Relaxed point defects in Ga3SiCN3 (Pm)

Each is one defect in a periodic cell, named by the atoms that it adds and removes. Nearby atoms may have rearranged, and its site needn't be the most stable one. Unless it was free, the lattice is the bulk crystal's, which may come from another functional.

One N vacancy (C8Ga24N23Si8, charge -4, atomic moments summing to 0.6 μB), loosely relaxed in r2SCAN:
63
Lattice="-5.1097 6.2905 -5.4564 -5.1097 -6.2905 -5.4564 -5.173 6.2905 5.4568" pbc="T T T"
N -8.509 -1.595 -8.169
Si -10.284 1.605 -8.165
N -8.535 1.629 -8.094
Ga -7.707 0.004 -7.393
Ga -7.686 -3.118 -7.319
Ga -7.69 3.138 -7.277
C -10.863 3.181 -7.346
Ga -12.854 3.207 -7.228
Ga -10.232 0 -5.474
N -8.273 0.001 -5.471
Ga -10.232 3.158 -5.453
Ga -5.103 -3.186 -5.441
N -8.271 3.145 -5.421
Ga -10.322 6.301 -5.442
N -8.314 6.294 -5.416
Ga -12.842 5.049 -4.741
Ga -7.68 -1.573 -4.539
Ga -7.685 1.557 -4.499
Ga -7.699 4.728 -4.486
N -5.811 -4.651 -4.355
N -5.705 -1.567 -4.421
N -10.847 1.568 -4.432
N -5.711 1.578 -4.427
N -10.724 4.674 -4.397
N -5.762 4.708 -4.397
N -8.53 -1.631 -2.835
N -8.51 1.561 -2.758
Si -5.142 -1.551 -2.721
N -3.358 -1.579 -2.715
Si -10.273 1.555 -2.733
Si -5.137 1.568 -2.734
N -3.353 1.584 -2.723
Si -10.256 4.703 -2.73
N -8.475 4.707 -2.674
Si -5.149 4.714 -2.738
Si -10.263 7.879 -2.735
N -8.485 7.863 -2.673
C -5.681 0.015 -1.953
C -10.864 3.134 -1.91
C -5.744 3.134 -1.916
C -10.867 6.291 -1.925
C -5.748 6.294 -1.908
C -10.874 9.445 -1.91
Ga -2.588 0.005 -1.801
Ga -7.733 3.074 -1.773
Ga -7.724 6.287 -1.791
Ga -7.749 -0.109 -1.558
Ga -10.034 0.047 -0.011
Ga -5.131 3.142 -0.012
N -3.169 3.15 -0.015
Ga -10.286 6.295 -0.011
Ga -10.27 9.481 0.01
N -8.331 3.137 0.067
N -8.328 6.281 0.057
N -8.339 9.411 0.066
Ga -7.844 1.252 0.855
Ga -2.617 1.586 0.966
Ga -7.722 4.689 0.964
N -5.754 4.725 1.015
Ga -7.714 7.875 0.961
N -5.623 1.631 1.052
Si -5.173 4.722 2.706
C -5.797 6.286 3.499

One C vacancy (C7Ga24N24Si8, charge +4), relaxed in r2SCAN:
63
Lattice="-5.1097 6.2905 -5.4564 -5.1097 -6.2905 -5.4564 -5.173 6.2905 5.4568" pbc="T T T"
N -8.479 -1.602 -8.197
Si -10.288 1.6 -8.216
N -8.478 1.603 -8.198
C -10.852 3.142 -7.37
Ga -7.712 3.158 -7.274
Ga -8.23 0.001 -7.248
Ga -12.817 3.188 -7.241
Ga -10.239 3.094 -5.505
N -8.264 0.001 -5.393
N -8.297 3.144 -5.427
N -13.424 6.292 -5.424
N -8.287 6.291 -5.433
Ga -4.984 0 -5.027
Ga -7.655 4.726 -4.559
Ga -7.689 -1.594 -4.486
Ga -7.689 1.595 -4.487
Ga -12.843 4.728 -4.514
N -5.712 -4.713 -4.434
N -5.722 -1.607 -4.397
N -10.853 1.573 -4.402
N -5.722 1.607 -4.396
N -10.862 4.738 -4.407
N -5.713 4.715 -4.434
Si -10.135 4.333 -2.933
Si -10.135 8.251 -2.934
Si -5.18 4.692 -2.759
N -8.5 -1.572 -2.72
Si -5.133 -1.584 -2.682
N -3.358 -1.572 -2.728
Si -10.269 1.521 -2.72
N -8.499 1.573 -2.72
Si -5.132 1.584 -2.682
N -3.356 1.573 -2.728
N -8.492 4.707 -2.737
N -8.492 7.875 -2.737
C -5.727 0.001 -1.91
C -10.89 3.12 -1.884
C -5.74 3.149 -1.913
C -5.708 6.292 -1.916
C -10.892 9.462 -1.883
Ga -7.715 0 -1.811
Ga -2.586 0.001 -1.824
Ga -7.706 3.105 -1.784
Ga -2.601 3.134 -1.818
Ga -7.727 6.291 -1.822
Ga -10.266 0.001 -0.002
Ga -5.104 0.001 -0.019
Ga -10.251 3.136 0.009
N -8.315 3.143 0.038
N -3.186 3.148 0.028
Ga -5.127 3.199 -0.048
N -8.334 6.292 0.015
Ga -5.183 6.292 0.041
Ga -10.252 9.446 0.01
N -8.316 9.441 0.038
Ga -7.732 1.565 0.943
Ga -2.546 1.566 0.897
N -5.753 1.554 1.049
Ga -7.704 4.691 0.967
Ga -7.704 7.892 0.966
N -5.742 4.72 1.054
Si -5.16 4.77 2.736
C -5.773 6.291 3.565

One C vacancy (C7Ga24N24Si8, charge -4), loosely relaxed in r2SCAN:
63
Lattice="-5.1097 6.2905 -5.4564 -5.1097 -6.2905 -5.4564 -5.173 6.2905 5.4568" pbc="T T T"
N -8.506 -1.623 -8.209
Si -10.247 1.578 -8.184
N -8.507 1.626 -8.209
Ga -7.671 -3.113 -7.281
Ga -7.293 -0.002 -7.26
C -10.846 3.135 -7.338
Ga -7.671 3.115 -7.282
N -8.352 0.001 -5.401
Ga -10.252 3.142 -5.437
N -8.293 3.135 -5.43
N -13.44 6.292 -5.422
Ga -10.273 6.291 -5.404
N -8.296 6.291 -5.424
Ga -7.659 -1.542 -4.524
Ga -7.661 1.543 -4.524
Ga -12.814 4.721 -4.469
Ga -7.696 4.705 -4.492
N -5.722 -4.722 -4.421
N -5.726 -1.621 -4.352
N -10.867 1.571 -4.408
N -5.728 1.623 -4.351
N -10.855 4.691 -4.423
N -5.721 4.723 -4.421
N -8.499 -1.562 -2.722
Si -5.151 -1.581 -2.713
N -3.364 -1.567 -2.706
Si -10.284 1.575 -2.728
N -8.5 1.563 -2.722
Si -5.151 1.583 -2.713
N -3.365 1.571 -2.707
N -8.468 4.696 -2.733
Si -5.137 4.714 -2.727
N -8.47 7.885 -2.732
Si -10.346 4.911 -2.595
Si -10.346 7.671 -2.595
C -5.728 0.001 -1.887
C -10.864 3.111 -1.934
C -5.737 3.156 -1.881
C -5.741 6.291 -1.929
C -10.864 9.471 -1.934
Ga -7.721 0.001 -1.813
Ga -2.586 0.002 -1.815
Ga -7.732 3.151 -1.821
Ga -7.749 6.291 -1.83
Ga -7.732 9.431 -1.82
Ga -10.354 6.291 -0.41
Ga -0.005 0.001 0.002
N -8.333 3.143 0.032
Ga -5.142 3.149 0.019
Ga -10.301 3.184 -0.02
N -3.184 3.158 0.027
N -8.28 6.291 0.038
Ga -5.155 6.291 -0.021
Ga -10.3 9.398 -0.02
N -8.334 9.44 0.032
Ga -7.703 1.571 0.989
N -5.742 1.601 1.033
Ga -2.588 1.587 0.964
Ga -7.744 4.726 0.953
N -5.757 4.721 1.049
Ga -7.744 7.857 0.953
Si -5.174 4.717 2.729
C -5.76 6.291 3.542

One C vacancy (C7Ga24N24Si8, charge +2), loosely relaxed in r2SCAN:
63
Lattice="-5.1097 6.2905 -5.4564 -5.1097 -6.2905 -5.4564 -5.173 6.2905 5.4568" pbc="T T T"
N -8.437 -1.561 -8.162
Si -10.244 1.563 -8.176
N -8.438 1.563 -8.162
C -10.836 3.15 -7.378
Ga -12.822 3.169 -7.255
Ga -7.715 3.166 -7.267
Ga -7.716 0.001 -7.237
Ga -10.248 0 -5.462
Ga -10.25 3.127 -5.473
Ga -5.1 -3.158 -5.438
N -8.267 0.001 -5.409
Ga -5.145 0 -5.434
N -8.302 3.155 -5.417
Ga -5.099 3.16 -5.438
N -13.432 6.292 -5.424
N -8.288 6.292 -5.424
Ga -7.69 -1.59 -4.49
Ga -7.69 1.592 -4.49
Ga -12.844 4.724 -4.503
Ga -7.668 4.726 -4.518
N -5.702 -4.723 -4.406
N -5.722 -1.58 -4.426
N -10.863 1.567 -4.416
N -5.722 1.582 -4.427
N -10.866 4.738 -4.393
N -5.702 4.725 -4.405
Si -10.228 4.522 -2.8
Si -10.228 8.061 -2.8
N -8.504 -1.573 -2.722
Si -5.138 -1.563 -2.725
N -3.359 -1.567 -2.734
Si -10.279 1.543 -2.734
N -8.504 1.574 -2.722
Si -5.138 1.564 -2.726
N -3.36 1.569 -2.733
N -8.512 4.718 -2.721
Si -5.135 4.729 -2.72
N -8.513 7.864 -2.721
C -5.733 0.001 -1.91
C -10.895 3.112 -1.88
C -5.727 3.141 -1.921
C -5.735 6.291 -1.906
C -10.895 9.47 -1.88
Ga -7.722 0.001 -1.813
Ga -2.588 0.001 -1.822
Ga -7.712 3.123 -1.799
Ga -2.605 3.127 -1.811
Ga -7.718 6.291 -1.817
Ga -10.275 0.001 0.001
Ga -5.121 0.001 -0.011
N -8.323 3.142 0.036
N -3.192 3.138 0.039
Ga -5.14 3.165 -0.017
N -8.377 6.291 -0.007
N -8.323 9.441 0.037
Ga -2.557 1.567 0.938
Ga -7.734 4.723 0.946
Ga -7.735 7.859 0.946
Ga -7.735 1.569 0.953
N -5.754 4.724 1.041
N -5.757 1.554 1.064
Si -5.168 4.748 2.722
C -5.772 6.291 3.56

One C vacancy (C7Ga24N24Si8, charge -2), loosely relaxed in r2SCAN:
63
Lattice="-5.1097 6.2905 -5.4564 -5.1097 -6.2905 -5.4564 -5.173 6.2905 5.4568" pbc="T T T"
N -8.554 -1.659 -8.227
N -8.46 1.549 -8.174
Si -10.232 1.554 -8.159
Ga -7.569 -0.131 -7.336
C -10.809 3.127 -7.312
Ga -7.682 3.097 -7.256
Ga -12.803 3.158 -7.265
Ga -5.123 -3.135 -5.463
Ga -10.239 0.015 -5.46
Ga -5.12 6.279 -5.455
N -8.29 -0.004 -5.44
Ga -10.25 3.196 -5.384
N -8.29 3.152 -5.4
N -13.449 6.298 -5.427
N -8.304 6.306 -5.436
Ga -7.672 -1.567 -4.51
Ga -7.674 1.558 -4.513
Ga -12.824 4.727 -4.485
Ga -7.742 4.743 -4.459
N -5.696 -4.729 -4.4
N -5.704 1.525 -4.441
N -10.848 1.594 -4.398
N -5.753 4.704 -4.438
N -10.877 4.784 -4.372
N -5.721 -1.628 -4.341
Si -5.183 4.692 -2.75
Si -10.194 7.685 -2.841
N -8.41 7.913 -2.752
N -8.494 -1.572 -2.719
Si -5.133 -1.599 -2.693
N -3.345 -1.6 -2.701
Si -10.288 1.622 -2.714
N -8.506 1.583 -2.725
Si -5.158 1.551 -2.748
N -3.375 1.559 -2.714
N -8.548 4.804 -2.686
Si -10.427 5.208 -2.533
C -5.737 -0.014 -1.918
C -5.787 3.132 -1.948
C -10.889 3.206 -1.897
C -5.725 6.274 -1.909
C -10.859 9.316 -1.932
Ga -7.733 0.011 -1.814
Ga -2.586 -0.009 -1.818
Ga -7.793 3.202 -1.826
Ga -2.58 3.151 -1.829
Ga -7.711 6.32 -1.796
Ga -5.148 3.169 -0.055
Ga -10.252 6.16 -0.121
Ga -5.163 0.005 -0.007
N -8.333 3.153 0.046
N -3.195 3.158 0.019
Ga -10.287 9.393 -0.016
N -8.326 9.44 0.028
N -8.248 6.302 0.079
Ga -2.551 1.589 0.928
Ga -7.709 1.574 0.965
N -5.739 1.624 0.951
Ga -7.703 4.716 0.971
N -5.727 4.713 1.043
Ga -7.713 7.879 0.974
Si -5.161 4.666 2.726
C -5.765 6.271 3.542

One C vacancy (C7Ga24N24Si8, charge +3, atomic moments summing to 0.4 μB), loosely relaxed in r2SCAN:
63
Lattice="-5.1097 6.2905 -5.4564 -5.1097 -6.2905 -5.4564 -5.173 6.2905 5.4568" pbc="T T T"
N -8.462 -1.589 -8.184
Si -10.272 1.583 -8.198
N -8.463 1.59 -8.185
C -10.843 3.148 -7.375
Ga -7.711 3.164 -7.268
Ga -8.03 0.001 -7.245
Ga -12.819 3.179 -7.247
Ga -10.243 3.111 -5.486
N -8.267 0 -5.393
N -8.298 3.148 -5.422
N -13.427 6.292 -5.421
N -8.287 6.292 -5.431
Ga -5.066 0 -5.256
Ga -7.686 -1.596 -4.485
Ga -7.686 1.597 -4.485
Ga -12.838 4.725 -4.512
Ga -7.663 4.726 -4.54
N -5.709 -4.719 -4.421
N -5.719 -1.594 -4.411
N -10.859 1.569 -4.41
N -5.719 1.594 -4.411
N -10.861 4.735 -4.4
N -5.709 4.72 -4.42
Si -10.181 4.444 -2.856
Si -10.182 8.138 -2.856
N -8.5 -1.571 -2.72
Si -5.132 -1.569 -2.705
N -3.356 -1.571 -2.729
Si -10.272 1.535 -2.73
N -8.5 1.572 -2.72
Si -5.133 1.57 -2.705
N -3.356 1.572 -2.729
N -8.494 4.71 -2.73
Si -5.162 4.709 -2.741
N -8.495 7.872 -2.73
C -5.729 0 -1.907
C -10.891 3.116 -1.882
C -5.733 3.143 -1.918
C -5.721 6.291 -1.912
C -10.892 9.466 -1.881
Ga -7.717 0.001 -1.811
Ga -2.585 0.001 -1.824
Ga -7.709 3.112 -1.791
Ga -2.601 3.127 -1.811
Ga -7.721 6.291 -1.821
Ga -10.27 0.001 -0.001
Ga -5.112 0.001 -0.015
Ga -10.261 3.133 0.015
N -8.319 3.143 0.038
N -3.188 3.145 0.034
Ga -5.133 3.181 -0.03
N -8.345 6.292 0.005
Ga -5.168 6.291 0.018
Ga -10.262 9.449 0.015
N -8.319 9.44 0.038
Ga -7.729 1.568 0.945
Ga -2.553 1.566 0.916
Ga -7.72 4.708 0.959
N -5.748 4.722 1.047
Ga -7.72 7.875 0.959
N -5.752 1.557 1.056
Si -5.162 4.757 2.727
C -5.77 6.291 3.56

One C vacancy (C7Ga24N24Si8, charge -3, atomic moments summing to 0.6 μB), loosely relaxed in r2SCAN:
63
Lattice="-5.1097 6.2905 -5.4564 -5.1097 -6.2905 -5.4564 -5.173 6.2905 5.4568" pbc="T T T"
N -8.51 -1.627 -8.203
Si -10.253 1.58 -8.181
N -8.509 1.627 -8.202
Ga -7.362 -0.002 -7.345
Ga -7.691 3.138 -7.279
C -10.849 3.15 -7.346
Ga -5.124 -3.123 -5.462
Ga -10.228 0.001 -5.496
N -8.283 0.001 -5.459
Ga -5.125 3.124 -5.463
Ga -5.12 6.291 -5.452
N -8.298 3.139 -5.426
Ga -10.253 3.155 -5.431
N -13.443 6.292 -5.42
Ga -10.271 6.291 -5.395
N -8.3 6.291 -5.422
Ga -7.658 -1.549 -4.527
Ga -7.657 1.551 -4.528
Ga -12.82 4.721 -4.469
Ga -7.707 4.709 -4.488
N -5.729 -4.722 -4.414
N -5.719 -1.595 -4.384
N -10.848 1.564 -4.417
N -5.718 1.595 -4.386
N -10.857 4.704 -4.378
N -5.73 4.723 -4.414
N -8.497 -1.557 -2.732
Si -5.151 -1.57 -2.727
N -3.365 -1.563 -2.717
Si -10.281 1.558 -2.732
N -8.498 1.558 -2.733
Si -5.151 1.57 -2.728
N -3.366 1.565 -2.718
N -8.496 4.703 -2.723
Si -5.144 4.711 -2.726
N -8.495 7.879 -2.723
Si -10.359 7.79 -2.553
Si -10.362 4.795 -2.548
C -5.729 0 -1.882
C -10.878 3.072 -1.915
C -5.74 3.141 -1.89
C -5.739 6.29 -1.931
C -10.878 9.509 -1.916
Ga -7.72 0.001 -1.81
Ga -2.588 0.001 -1.815
Ga -7.735 3.146 -1.82
Ga -2.581 3.155 -1.822
Ga -7.739 6.291 -1.829
Ga -7.734 9.436 -1.82
Ga -10.278 6.287 -0.402
N -8.329 3.142 0.033
Ga -5.143 3.138 0.024
N -3.188 3.154 0.031
N -8.264 6.292 0.036
N -8.33 9.441 0.033
Ga -7.709 1.572 0.988
Ga -2.596 1.583 0.969
Ga -7.728 4.727 0.951
N -5.738 4.73 1.039
Ga -7.729 7.857 0.951
N -5.744 1.59 1.077
Si -5.171 4.734 2.725
C -5.762 6.291 3.542

One C vacancy (C7Ga24N24Si8, charge +1, atomic moments summing to 0.6 μB), loosely relaxed in r2SCAN:
63
Lattice="-5.1097 6.2905 -5.4564 -5.1097 -6.2905 -5.4564 -5.173 6.2905 5.4568" pbc="T T T"
N -8.491 -1.623 -8.196
N -8.425 1.537 -8.153
Si -10.229 1.555 -8.18
C -10.819 3.153 -7.397
Ga -7.639 -0.093 -7.303
Ga -12.806 3.173 -7.268
Ga -7.703 3.152 -7.266
Ga -5.112 -6.286 -5.455
Ga -10.228 -0.007 -5.479
N -8.244 -0.002 -5.455
Ga -10.25 3.132 -5.481
Ga -5.1 -3.143 -5.446
N -8.304 3.154 -5.418
Ga -5.114 3.178 -5.438
N -13.437 6.294 -5.423
Ga -10.246 6.294 -5.445
N -8.296 6.298 -5.422
Ga -7.67 -1.574 -4.507
N -5.699 -1.533 -4.459
Ga -7.688 1.582 -4.508
Ga -12.855 4.712 -4.515
Ga -7.711 4.728 -4.496
N -5.695 -4.716 -4.409
N -10.851 1.562 -4.425
N -5.726 1.608 -4.41
N -10.882 4.709 -4.426
N -5.738 4.732 -4.399
Si -10.351 4.592 -2.763
N -8.492 -1.562 -2.732
Si -5.129 -1.552 -2.746
N -3.351 -1.572 -2.733
Si -10.279 1.548 -2.739
N -8.504 1.574 -2.733
Si -5.15 1.569 -2.72
N -3.369 1.556 -2.733
N -8.586 4.744 -2.702
Si -5.159 4.712 -2.718
N -8.465 7.882 -2.722
Si -10.208 7.997 -2.662
C -5.732 0.002 -1.903
C -10.904 3.089 -1.886
C -5.752 3.133 -1.895
C -5.733 6.285 -1.913
C -10.887 9.503 -1.879
Ga -7.722 0.007 -1.813
Ga -2.586 -0.004 -1.817
Ga -7.746 3.141 -1.804
Ga -2.614 3.111 -1.81
Ga -7.718 6.298 -1.818
Ga -10.275 6.384 -0.053
N -8.32 3.137 0.046
Ga -5.144 3.138 0.023
N -3.192 3.141 0.042
N -8.333 6.292 0.01
N -8.329 9.433 0.021
Ga -2.555 1.574 0.947
Ga -7.719 4.723 0.949
Ga -7.722 7.864 0.949
Ga -7.714 1.563 0.971
N -5.739 4.724 1.041
N -5.739 1.531 1.143
Si -5.163 4.751 2.723
C -5.768 6.295 3.553

One C vacancy (C7Ga24N24Si8, charge -1, atomic moments summing to 0.6 μB), loosely relaxed in r2SCAN:
63
Lattice="-5.1097 6.2905 -5.4564 -5.1097 -6.2905 -5.4564 -5.173 6.2905 5.4568" pbc="T T T"
N -8.473 -1.565 -8.174
Si -10.244 1.566 -8.175
N -8.472 1.564 -8.173
C -10.839 3.135 -7.356
Ga -7.681 -3.108 -7.273
Ga -7.682 3.108 -7.272
Ga -7.582 -0.002 -7.177
Ga -5.233 -0.01 -5.541
Ga -10.252 3.144 -5.455
N -8.294 3.146 -5.42
N -13.436 6.292 -5.426
N -8.293 6.291 -5.437
N -8.362 0.001 -5.348
Ga -7.694 -1.573 -4.485
Ga -7.694 1.575 -4.485
Ga -12.829 4.727 -4.484
N -10.858 4.729 -4.46
Ga -7.667 4.721 -4.516
N -5.699 -4.716 -4.42
N -5.731 -1.596 -4.374
N -10.877 1.592 -4.399
N -5.73 1.59 -4.381
N -5.699 4.716 -4.421
Si -10.226 4.976 -2.796
Si -10.223 7.618 -2.815
N -8.509 -1.588 -2.704
Si -5.142 -1.581 -2.713
N -3.356 -1.584 -2.708
Si -10.284 1.628 -2.725
N -8.509 1.589 -2.703
Si -5.143 1.579 -2.717
N -3.357 1.584 -2.708
N -8.45 4.728 -2.737
Si -5.136 4.725 -2.721
N -8.449 7.86 -2.74
C -5.739 0 -1.928
C -5.732 3.155 -1.907
C -10.863 3.278 -1.923
C -5.73 6.291 -1.9
C -10.864 9.301 -1.924
Ga -7.734 0 -1.816
Ga -2.584 0 -1.823
Ga -7.727 3.159 -1.808
Ga -7.709 6.293 -1.804
Ga -7.725 9.426 -1.806
Ga -10.274 0 -0.002
Ga -5.147 0.001 -0.038
N -8.33 3.143 0.04
N -3.184 3.148 0.033
Ga -10.286 3.178 -0.008
Ga -5.142 3.153 -0.007
N -8.351 6.292 0.034
Ga -5.171 6.292 0.021
Ga -10.286 9.402 -0.01
N -8.33 9.441 0.041
Ga -2.556 1.572 0.938
Ga -7.72 1.566 0.971
N -5.748 1.571 0.984
Ga -7.745 4.721 0.959
Ga -7.745 7.862 0.959
N -5.767 4.7 1.056
Si -5.174 4.664 2.73
C -5.766 6.29 3.547

One Ga vacancy (C8Ga23N24Si8, charge -3), relaxed in r2SCAN:
63
Lattice="-5.1097 6.2905 -5.4564 -5.1097 -6.2905 -5.4564 -5.173 6.2905 5.4568" pbc="T T T"
N -8.475 -1.577 -8.178
Si -10.231 1.573 -8.159
N -8.549 1.573 -8
C -10.867 3.165 -7.361
Ga -7.702 0.048 -7.33
Ga -7.703 3.098 -7.328
Ga -10.237 -0.015 -5.469
Ga -10.239 3.16 -5.469
N -13.464 6.202 -5.487
N -8.282 -0.015 -5.422
N -8.284 3.161 -5.42
N -8.292 6.286 -5.438
Ga -7.685 -1.584 -4.509
Ga -7.699 1.573 -4.514
Ga -7.685 4.731 -4.509
Ga -12.846 4.767 -4.521
N -5.735 -4.716 -4.392
N -5.721 -1.574 -4.407
N -10.846 1.572 -4.424
N -5.719 1.573 -4.416
N -10.859 4.712 -4.413
N -5.721 4.72 -4.407
Si -10.273 7.863 -2.765
N -8.508 -1.587 -2.749
Si -5.146 -1.569 -2.722
N -3.365 -1.568 -2.721
Si -10.281 1.572 -2.729
N -8.504 1.573 -2.741
Si -5.149 1.572 -2.723
N -3.364 1.573 -2.722
Si -10.285 4.717 -2.73
N -8.508 4.731 -2.749
Si -5.147 4.715 -2.723
N -8.468 7.863 -2.678
C -5.733 0.003 -1.918
C -10.883 3.139 -1.92
C -5.733 3.142 -1.92
C -10.869 6.289 -1.911
C -5.756 6.271 -1.904
C -10.87 9.437 -1.913
Ga -7.736 0.006 -1.775
Ga -2.586 -0.009 -1.817
Ga -7.736 3.139 -1.773
Ga -2.587 3.155 -1.817
Ga -7.733 6.276 -1.798
Ga -7.734 9.45 -1.796
Ga -10.216 0.029 0.01
Ga -5.189 0.044 0.02
Ga -10.217 3.119 0.008
Ga -5.19 3.101 0.019
N -8.355 3.237 -0.03
N -3.184 3.152 0.018
Ga -10.283 6.278 -0.004
Ga -10.285 9.449 -0.005
N -8.329 6.309 0.052
N -8.332 9.419 0.053
Ga -7.736 4.67 0.936
N -5.555 1.572 1.044
Ga -2.601 1.574 0.964
N -5.748 4.724 1.043
Ga -7.713 7.864 0.96
Si -5.175 4.718 2.726
C -5.772 6.296 3.537

One Ga vacancy (C8Ga23N24Si8, charge -2, atomic moments summing to 0.7 μB), loosely relaxed in r2SCAN:
63
Lattice="-5.1097 6.2905 -5.4564 -5.1097 -6.2905 -5.4564 -5.173 6.2905 5.4568" pbc="T T T"
N -8.471 -1.573 -8.176
Si -10.225 1.573 -8.154
N -8.536 1.573 -8.029
C -10.862 3.161 -7.359
Ga -7.698 0.051 -7.322
Ga -7.699 3.094 -7.32
Ga -10.237 -0.013 -5.466
Ga -10.239 3.158 -5.466
N -13.495 6.195 -5.51
Ga -5.103 -6.257 -5.443
Ga -5.106 -3.178 -5.443
N -8.283 -0.014 -5.422
N -8.285 3.159 -5.419
N -8.29 6.284 -5.434
Ga -7.685 -1.58 -4.508
Ga -7.692 1.572 -4.524
Ga -7.686 4.726 -4.508
Ga -12.827 4.766 -4.492
N -5.74 -4.717 -4.389
N -5.715 -1.575 -4.408
N -10.848 1.572 -4.42
N -5.712 1.573 -4.416
N -10.857 4.716 -4.409
N -5.716 4.721 -4.409
Si -10.277 7.863 -2.766
N -8.503 -1.578 -2.736
Si -5.144 -1.575 -2.72
N -3.362 -1.572 -2.718
Si -10.28 1.573 -2.729
N -8.501 1.573 -2.746
Si -5.142 1.573 -2.725
N -3.358 1.573 -2.723
Si -10.284 4.722 -2.724
N -8.503 4.723 -2.735
Si -5.143 4.72 -2.722
N -8.471 7.864 -2.677
C -5.727 0.002 -1.917
C -10.879 3.14 -1.92
C -5.728 3.144 -1.918
C -10.867 6.291 -1.91
C -5.751 6.274 -1.902
C -10.869 9.435 -1.911
Ga -7.721 0.015 -1.815
Ga -2.586 -0.009 -1.813
Ga -7.721 3.131 -1.815
Ga -2.587 3.155 -1.813
Ga -7.726 6.281 -1.802
Ga -7.728 9.447 -1.8
N -8.388 3.246 -0.054
Ga -5.179 0.045 0.02
Ga -5.178 3.1 0.019
N -3.181 3.152 0.023
Ga -10.287 6.28 -0.006
Ga -10.288 9.447 -0.007
N -8.327 6.287 0.051
N -8.328 9.44 0.053
N -5.579 1.573 1.041
Ga -2.612 1.572 0.969
Ga -7.717 4.673 0.966
N -5.747 4.719 1.046
Ga -7.711 7.863 0.961
Si -5.174 4.713 2.732
C -5.768 6.295 3.537

One Si vacancy (C8Ga24N24Si7, charge -4), loosely relaxed in r2SCAN:
63
Lattice="-5.1097 6.2905 -5.4564 -5.1097 -6.2905 -5.4564 -5.173 6.2905 5.4568" pbc="T T T"
N -8.479 -1.58 -8.194
Si -10.252 1.573 -8.181
N -8.471 1.574 -8.178
Ga -7.672 -3.128 -7.276
Ga -7.639 0.001 -7.265
Ga -7.638 3.146 -7.266
C -10.824 3.156 -7.348
Ga -10.258 3.156 -5.456
N -8.316 0.014 -5.401
N -8.316 3.135 -5.402
N -13.461 6.277 -5.431
N -8.284 6.282 -5.445
Ga -7.684 -1.568 -4.504
Ga -7.671 1.575 -4.503
Ga -12.823 4.727 -4.499
Ga -7.683 4.717 -4.505
N -5.686 -4.718 -4.429
N -5.719 -1.601 -4.383
N -10.856 1.574 -4.422
N -5.705 1.574 -4.406
N -10.855 4.71 -4.41
N -5.719 4.748 -4.381
N -8.499 -1.556 -2.725
Si -5.14 -1.581 -2.72
N -3.369 -1.564 -2.737
Si -10.267 1.576 -2.741
N -8.481 1.575 -2.722
Si -5.143 1.574 -2.722
N -3.359 1.574 -2.722
Si -10.303 4.728 -2.688
N -8.498 4.704 -2.725
Si -5.139 4.729 -2.718
N -8.308 7.865 -2.72
C -5.724 -0.014 -1.934
C -10.859 3.097 -1.94
C -5.724 3.161 -1.933
C -5.715 6.282 -1.89
Ga -7.713 -0.011 -1.808
Ga -2.562 -0.014 -1.822
Ga -7.713 3.16 -1.807
C -10.949 6.074 -1.786
Ga -7.753 6.334 -1.845
Ga -7.753 9.396 -1.843
C -10.949 9.653 -1.785
Ga -5.155 0.043 0.023
Ga -10.3 3.15 -0.02
Ga -5.155 3.107 0.024
N -8.352 3.161 0.027
N -3.174 3.157 0.014
Ga -10.285 6.288 -0.048
N -8.314 6.288 0.046
Ga -5.148 6.282 0.001
Ga -10.285 9.442 -0.047
N -8.314 9.441 0.048
N -5.825 1.575 0.812
Ga -7.663 1.573 0.959
Ga -2.608 1.573 0.998
Ga -7.713 4.712 0.958
N -5.746 4.73 1.049
Ga -7.725 7.864 0.951
Si -5.195 4.71 2.771
C -5.748 6.345 3.516
Ga -5.19 6.286 5.436

One Si vacancy (C8Ga24N24Si7, charge -3, atomic moments summing to 0.6 μB), loosely relaxed in r2SCAN:
63
Lattice="-5.1097 6.2905 -5.4564 -5.1097 -6.2905 -5.4564 -5.173 6.2905 5.4568" pbc="T T T"
N -8.477 -1.577 -8.192
Si -10.256 1.573 -8.188
N -8.47 1.574 -8.186
C -10.821 3.153 -7.352
Ga -7.676 0.008 -7.273
Ga -7.678 3.138 -7.273
Ga -5.124 -3.145 -5.468
Ga -10.254 3.156 -5.459
N -8.306 0.011 -5.407
N -8.307 3.139 -5.407
N -13.459 6.276 -5.434
N -8.285 6.285 -5.444
Ga -7.683 -1.575 -4.507
Ga -7.673 1.575 -4.502
Ga -12.82 4.729 -4.5
Ga -7.684 4.724 -4.505
N -5.693 -4.717 -4.43
N -5.716 -1.594 -4.391
N -10.849 1.574 -4.417
N -5.704 1.575 -4.409
N -10.85 4.714 -4.414
N -5.716 4.74 -4.392
N -8.495 -1.562 -2.729
Si -5.141 -1.58 -2.72
N -3.365 -1.568 -2.736
Si -10.269 1.573 -2.735
N -8.486 1.574 -2.722
Si -5.143 1.573 -2.721
N -3.359 1.575 -2.725
Si -10.284 4.727 -2.716
N -8.496 4.71 -2.728
Si -5.142 4.728 -2.72
N -8.341 7.867 -2.709
C -5.725 -0.012 -1.935
C -10.868 3.116 -1.928
C -5.725 3.158 -1.937
C -5.713 6.284 -1.895
Ga -7.712 -0.011 -1.81
Ga -2.576 -0.008 -1.821
Ga -7.713 3.16 -1.81
Ga -2.574 3.156 -1.82
C -10.957 6.081 -1.774
Ga -7.744 6.34 -1.842
Ga -7.742 9.391 -1.839
C -10.958 9.651 -1.776
Ga -0.013 0.002 -0.011
Ga -5.154 0.05 0.018
Ga -5.154 3.097 0.016
N -8.351 3.162 0.023
N -3.175 3.154 0.014
Ga -10.268 6.289 -0.014
N -8.308 6.29 0.047
Ga -5.143 6.282 -0.003
Ga -10.269 9.439 -0.014
N -8.31 9.441 0.049
N -5.819 1.575 0.843
Ga -7.664 1.574 0.943
Ga -2.618 1.574 1.008
Ga -7.711 4.71 0.955
N -5.741 4.724 1.04
Ga -7.715 7.865 0.953
Si -5.172 4.715 2.737
C -5.76 6.32 3.53
